Relaxed surfaces of Ba2FeWO6 (Fm-3m)

Miller indices refer to the conventional cell with roughly a = 8.1 Å. A slab's termination, or an adsorbate's site, needn't be the most stable one. Unless it was free, the lattice is the bulk crystal's, which may come from another functional.

A (111) slab with O added as an adsorbate (8 Ba, 4 Fe, 25 O and 4 W atoms, net moment 17.6 μB), relaxed in RPBE with the first 29 atoms held:
41
Lattice="5.8318 0 0 0 10.1009 0 0 0 25.3232" pbc="T T F"
Fe 0 0.024 7.294
O 1.559 0.927 7.691
O 4.273 0.927 7.691
Ba 0 3.526 7.816
O 2.916 3.293 7.894
Ba 2.916 8.292 7.912
O 0 8.37 7.88
O 1.374 6.009 8.012
O 4.458 6.009 8.012
W 2.916 1.748 8.888
W 0 6.706 9.03
O 2.916 0.06 10.03
O 1.506 2.438 10.048
O 4.326 2.438 10.048
Ba 2.916 5.05 10.173
O 0 5.151 10.193
O 1.385 7.622 10.226
O 4.447 7.622 10.226
Ba 0 0.006 10.427
Fe 2.916 8.385 11.33
Fe 0 3.399 11.493
Ba 2.916 1.678 12.396
O 1.531 4.162 12.597
O 4.301 4.162 12.597
O 2.916 6.633 12.63
Ba 0 6.734 12.651
O 0 1.623 12.794
O 1.41 9.347 12.775
O 4.422 9.347 12.775
W 2.951 5.02 13.837
W 5.808 0.007 13.986
O 2.973 3.323 14.752
O 1.57 5.736 14.834
O 4.304 5.752 14.832
O 5.825 8.545 14.945
O 1.48 0.761 14.953
Ba 2.87 8.284 14.983
O 4.464 0.842 15.127
Ba 0.136 3.516 15.405
Fe 2.851 1.741 15.892
O 1.963 2.434 17.194

A (111) slab with CO added as an adsorbate (8 Ba, 1 C, 4 Fe, 25 O and 4 W atoms, net moment 16 μB), relaxed in RPBE with the first 29 atoms held:
42
Lattice="5.8318 0 0 0 10.1009 0 0 0 25.3232" pbc="T T F"
Fe 0 0.024 7.294
O 1.559 0.927 7.691
O 4.273 0.927 7.691
Ba 0 3.526 7.816
O 2.916 3.293 7.894
Ba 2.916 8.292 7.912
O 0 8.37 7.88
O 1.374 6.009 8.012
O 4.458 6.009 8.012
W 2.916 1.748 8.888
W 0 6.706 9.03
O 2.916 0.06 10.03
O 1.506 2.438 10.048
O 4.326 2.438 10.048
Ba 2.916 5.05 10.173
O 0 5.151 10.193
O 1.385 7.622 10.226
O 4.447 7.622 10.226
Ba 0 0.006 10.427
Fe 2.916 8.385 11.33
Fe 0 3.399 11.493
Ba 2.916 1.678 12.396
O 1.531 4.162 12.597
O 4.301 4.162 12.597
O 2.916 6.633 12.63
Ba 0 6.734 12.651
O 0 1.623 12.794
O 1.41 9.347 12.775
O 4.422 9.347 12.775
W 2.916 5.033 13.855
W 0 10.081 13.991
O 2.914 3.372 14.841
O 1.538 5.767 14.817
O 4.294 5.764 14.819
O 5.83 8.521 14.948
O 1.395 0.813 15.038
O 4.448 0.822 15.044
Ba 0.001 3.451 14.998
Ba 2.914 8.293 14.998
Fe 2.917 1.677 15.892
C 2.904 1.899 17.686
O 2.893 2.055 18.849

A (111) slab (8 Ba, 4 Fe, 24 O and 4 W atoms, net moment 16 μB), relaxed in RPBE with the first 29 atoms held:
40
Lattice="5.8318 0 0 0 10.1009 0 0 0 25.3232" pbc="T T F"
Fe 0 0.024 7.294
O 1.559 0.927 7.691
O 4.273 0.927 7.691
Ba 0 3.526 7.816
O 2.916 3.293 7.894
Ba 2.916 8.292 7.912
O 0 8.37 7.88
O 1.374 6.009 8.012
O 4.458 6.009 8.012
W 2.916 1.748 8.888
W 0 6.706 9.03
O 2.916 0.06 10.03
O 1.506 2.438 10.048
O 4.326 2.438 10.048
Ba 2.916 5.05 10.173
O 0 5.151 10.193
O 1.385 7.622 10.226
O 4.447 7.622 10.226
Ba 0 0.006 10.427
Fe 2.916 8.385 11.33
Fe 0 3.399 11.493
Ba 2.916 1.678 12.396
O 1.531 4.162 12.597
O 4.301 4.162 12.597
O 2.916 6.633 12.63
Ba 0 6.734 12.651
O 0 1.623 12.794
O 1.41 9.347 12.775
O 4.422 9.347 12.775
W 2.916 5.078 13.793
W 0 10.036 13.935
O 1.542 5.775 14.811
O 4.289 5.775 14.811
O 2.916 3.415 14.943
Ba 0 3.495 14.91
O 0 8.492 14.93
Ba 2.916 8.254 15.007
O 1.357 0.758 15.13
O 4.474 0.757 15.13
Fe 2.916 1.66 15.527
